Relaxed crystal structures

La2Pd2S5 (P21/m), relaxed in r2SCAN+rVV10:
{"group": "P2_1/m", "cell": {"a": 5.925, "b": 6.016, "c": 11.098, "beta": 91.1}, "sites": [["Pd", "2a", 0, 0, 0], ["Pd", "2b", 0.5, 0, 0], ["S", "2e", 0.2536, 0.25, 0.1005], ["S", "4f", 0.7545, -0.0007, 0.1626], ["La", "2e", 0.5127, 0.25, 0.3405], ["La", "2e", 0.9869, 0.75, 0.3437], ["S", "2e", 0.0241, 0.25, 0.3999], ["S", "2e", 0.4735, 0.75, 0.3929]]}

La2Pd2S5 (P42/m), relaxed in r2SCAN+rVV10:
{"group": "P4_2/m", "cell": {"a": 7.574, "c": 6.911}, "sites": [["La", "4j", 0.1143, 0.2681, 0], ["Pd", "2d", 0, 0.5, 0.5], ["Pd", "2f", 0.5, 0.5, 0.25], ["S", "2e", 0, 0, 0.25], ["S", "8k", 0.1965, 0.5796, 0.2504]]}

La2Pd2S5 (Cmcm), relaxed in r2SCAN+rVV10:
{"group": "Cmcm", "cell": {"a": 6.885, "b": 35.451, "c": 6.553}, "sites": [["La", "4c", 0, 0.2554, 0.25], ["La", "4c", 0, 0.1474, 0.25], ["La", "4c", 0, 0.04, 0.25], ["La", "4c", 0.5, 0.0453, 0.75], ["Pd", "8g", 0.263, 0.1505, 0.75], ["Pd", "4c", 0.5, 0.1084, 0.25], ["Pd", "4c", 0.5, 0.1946, 0.25], ["S", "8e", 0.2531, 0, 0], ["S", "16h", 0.2579, 0.1022, -0.0012], ["S", "16h", 0.2521, 0.1988, 0.003]]}

La2Pd2S5 (C2/m), relaxed in r2SCAN+rVV10:
{"group": "C2/m", "cell": {"a": 15.579, "b": 4.615, "c": 5.952, "beta": 107.95}, "sites": [["La", "4i", 0.388, 0, 0.1124], ["Pd", "4i", 0.1101, 0, 0.3948], ["S", "2a", 0, 0, 0], ["S", "4i", 0.203, 0, 0.7785], ["S", "4i", 0.4164, 0, 0.6366]]}

La2Pd2S5 (I4/m), relaxed in r2SCAN+rVV10:
{"group": "I4/m", "cell": {"a": 10.91, "c": 6.81}, "sites": [["La", "8h", 0.1914, 0.4123, 0], ["Pd", "8h", 0.1782, 0.0555, 0], ["S", "16i", 0.1057, 0.2013, 0.2279], ["S", "4d", 0, 0.5, 0.25]]}

La2Pd2S5 (C2/m), relaxed in r2SCAN+rVV10:
{"group": "C2/m", "cell": {"a": 15.859, "b": 6.643, "c": 7.623, "beta": 91.89}, "sites": [["La", "4i", 0.1382, 0, 0.4068], ["La", "4i", 0.4408, 0, 0.2246], ["Pd", "4i", 0.1893, 0.5, 0.1941], ["Pd", "4i", 0.3566, 0.5, 0.0902], ["S", "8j", 0.0939, 0.2535, 0.0986], ["S", "8j", 0.2948, 0.2662, 0.2843], ["S", "4h", 0, 0.2472, 0.5]]}

La2Pd2S5 (Amm2), relaxed in r2SCAN+rVV10:
{"group": "Amm2", "cell": {"a": 6.719, "b": 6.711, "c": 35.467}, "sites": [["La", "2a", 0, 0, 0.554], ["La", "2b", 0.5, 0, 0.1495], ["La", "2b", 0.5, 0, 0.2585], ["La", "2a", 0, 0, 0.7538], ["La", "2a", 0, 0, 0.3406], ["La", "2b", 0.5, 0, 0.8418], ["La", "2a", 0, 0, 0.4466], ["La", "2b", 0.5, 0, 0.9515], ["Pd", "4e", 0.5, 0.2431, 0.0534], ["Pd", "4c", 0.2431, 0, 0.6482], ["Pd", "2a", 0, 0, 1.0115], ["Pd", "2a", 0, 0, 0.1005], ["Pd", "2a", 0, 0, 0.1889], ["Pd", "2a", 0, 0, 0.9046], ["S", "8f", 0.2499, 0.2444, 0.0059], ["S", "8f", 0.2506, 0.2489, 0.1008], ["S", "8f", 0.2424, 0.2507, 0.1956], ["S", "8f", 0.2489, 0.2517, 0.298], ["S", "8f", 0.2469, 0.2546, 0.4017]]}
